Relaxed surfaces of YSc2S4 (C2/m)

Miller indices refer to the conventional cell with roughly a = 12.4 Å, b = 3.7 Å, c = 6.5 Å, beta = 100.0°. A slab's termination, or an adsorbate's site, needn't be the most stable one. Unless it was free, the lattice is the bulk crystal's, which may come from another functional.

A (31-1) slab (16 S, 8 Sc and 4 Y atoms), relaxed in r2SCAN:
28
Lattice="7.4423 0 0 3.6266 7.6075 0 0 0 23.5045" pbc="T T F"
S 1.711 2.135 7.296
S 5.601 2.01 7.659
S 5.44 5.551 7.742
Y 0.083 0.057 7.828
S 9.302 5.614 7.764
Sc 3.614 3.705 7.933
Sc 7.414 3.853 7.906
Y 5.526 1.829 10.41
S 3.632 3.788 10.396
S 7.37 3.834 10.379
Sc 9.205 5.625 10.415
Sc 5.545 5.669 10.433
S 7.36 7.439 10.485
S 3.65 7.48 10.454
S 5.466 5.66 13.02
S 1.829 1.657 13.126
S 5.567 1.704 13.108
Y 3.673 3.663 13.095
S 9.176 5.619 13.05
Sc 7.28 7.43 13.072
Sc 3.621 7.474 13.09
Sc 1.785 1.638 15.598
Sc 5.584 1.787 15.571
Y 9.115 5.434 15.676
S 10.966 7.485 15.741
S 3.598 3.482 15.845
S 7.386 7.548 15.762
S 7.488 3.356 16.209

A (001) slab (8 S, 4 Sc and 2 Y atoms), relaxed in r2SCAN:
14
Lattice="3.7556 0 0 1.8778 6.3795 0 0 0 26.348" pbc="T T F"
S 3.756 2.512 7.684
Sc 1.878 3.901 8.563
S 3.756 5.639 9.186
Y 3.756 1.094 9.977
S 1.878 2.898 10.866
Sc 3.756 4.583 11.68
S 1.878 6.212 12.357
S 3.756 3.572 13.991
Sc 1.878 5.201 14.668
S 1.878 0.507 15.482
Y 3.756 2.311 16.371
S 1.878 4.145 17.162
Sc 3.756 5.883 17.785
S 3.756 0.892 18.664

A (201) slab (16 S, 8 Sc and 4 Y atoms), relaxed in r2SCAN:
28
Lattice="3.7556 0 0 1.8778 9.8214 0 0 0 30.5452" pbc="T T F"
S 3.756 0.302 7.653
S 1.878 6.692 8.255
Sc 3.756 8.582 8.281
Y 3.756 5.001 9.238
S 1.878 3.063 9.601
Sc 3.756 1.251 9.999
S 3.756 9.349 10.599
S 3.756 5.493 11.762
Sc 1.878 3.748 12.24
S 3.756 1.952 12.571
Y 1.878 0.076 13.257
S 1.878 7.986 13.791
Sc 3.756 6.194 14.22
S 1.878 4.454 14.664
S 1.878 0.606 15.882
Sc 1.878 8.687 16.326
S 3.756 6.895 16.754
Y 1.878 4.984 17.288
S 3.756 3.108 17.974
Sc 1.878 1.312 18.305
S 1.878 9.388 18.783
S 1.878 5.532 19.946
Sc 3.756 3.809 20.546
S 1.878 1.997 20.944
Y 3.756 0.059 21.307
Sc 1.878 6.299 22.265
S 3.756 8.189 22.29
S 3.756 4.758 22.892

A (51-2) slab (24 S, 12 Sc and 6 Y atoms), relaxed in r2SCAN:
42
Lattice="8.4277 0 0 -2.3657 9.5971 0 0 0 26.1903" pbc="T T F"
S -2.094 8.596 7.663
S 2.573 7.115 8.201
Sc 0.102 7.671 8.278
S -0.655 5.406 8.454
Y 5.222 6.33 8.524
Sc 1.742 4.812 9.124
S 4.162 3.956 9.174
S 1.043 2.403 9.51
S 5.792 0.762 10.12
Sc 3.437 1.689 10.095
Y 8.405 0.043 10.167
S 0.221 8.857 10.444
Sc 2.609 7.987 10.774
S 5.084 7.149 11.023
S 1.781 5.598 11.445
Sc 4.283 4.726 11.75
S 6.66 3.894 12.003
Y 0.804 3.148 12.158
S 3.41 2.391 12.44
Sc 5.831 1.532 12.621
S -0.135 0.688 12.876
S 2.645 8.749 13.315
Sc 5.107 7.905 13.569
S -0.9 7.046 13.75
Y 1.707 6.289 14.032
S 4.278 5.543 14.187
Sc 6.655 4.71 14.44
S 0.729 3.839 14.745
S 5.854 2.288 15.167
Sc -0.099 1.45 15.417
S 2.289 0.58 15.746
Y 2.533 9.394 16.023
Sc -0.926 7.748 16.096
S 5.146 8.675 16.071
S 1.468 7.034 16.68
S 6.776 5.481 17.016
Sc 0.769 4.625 17.066
Y 5.716 3.107 17.666
S 3.166 4.031 17.736
Sc 2.409 1.766 17.912
S -0.063 2.322 17.989
S 4.604 0.841 18.527

A (203) slab (24 S, 12 Sc and 6 Y atoms), relaxed in r2SCAN:
42
Lattice="3.7556 0 0 1.8778 21.2367 0 0 0 26.2856" pbc="T T F"
S 1.878 12.807 7.631
Sc 3.756 14.38 8.117
S 1.878 16.242 8.176
S 1.878 20.062 8.349
Y 3.756 18.149 8.656
Sc 1.878 0.547 9.117
S 3.756 2.195 9.14
S 3.756 6.628 9.437
Sc 1.878 8.213 9.87
S 3.756 10.067 9.948
Y 1.878 12.05 10.226
S 3.756 14.027 10.595
Sc 1.878 15.85 10.927
S 3.756 17.635 11.166
S 1.878 0.316 11.561
Sc 3.756 2.126 11.647
S 1.878 3.932 11.967
Y 3.756 5.92 12.023
S 1.878 7.908 12.358
Sc 3.756 9.765 12.632
S 1.878 11.512 12.859
S 1.878 15.501 13.427
Sc 3.756 17.248 13.654
S 1.878 19.105 13.927
S 3.756 1.845 14.318
Y 3.756 21.093 14.263
Sc 1.878 3.65 14.639
S 3.756 5.461 14.725
S 3.756 9.379 15.12
Sc 1.878 11.163 15.359
S 3.756 12.986 15.69
Y 1.878 14.963 16.06
S 3.756 16.947 16.337
Sc 1.878 18.8 16.416
S 3.756 20.385 16.848
S 1.878 3.581 17.145
Sc 3.756 5.229 17.169
Y 3.756 8.865 17.629
S 1.878 6.951 17.937
S 1.878 10.771 18.11
Sc 3.756 12.634 18.169
S 1.878 14.206 18.655

A (101) slab (16 S, 8 Sc and 4 Y atoms), relaxed in r2SCAN:
28
Lattice="3.7556 0 0 0 15.2654 0 0 0 23.3452" pbc="T T F"
S 1.878 5.599 7.381
S 1.878 1.767 7.631
S 1.878 13.545 7.563
S 1.878 9.041 7.775
Sc 0 15.172 7.83
Y 0 3.726 7.899
Sc 0 7.398 7.948
Y 1.878 13.114 10.209
Sc 1.878 9.285 10.27
S 0 15.13 10.331
Sc 1.878 1.726 10.389
S 0 3.524 10.444
S 0 7.474 10.4
S 0 11.119 10.384
S 1.878 1.628 12.901
S 1.878 12.944 12.945
Sc 0 3.426 12.956
S 1.878 5.288 13.014
S 1.878 9.298 12.961
Y 0 7.304 13.136
Sc 0 11.133 13.075
Y 1.878 1.427 15.446
Sc 1.878 13.02 15.397
Sc 1.878 5.246 15.515
S 0 11.376 15.571
S 0 3.385 15.714
S 0 6.873 15.783
S 0 14.818 15.965
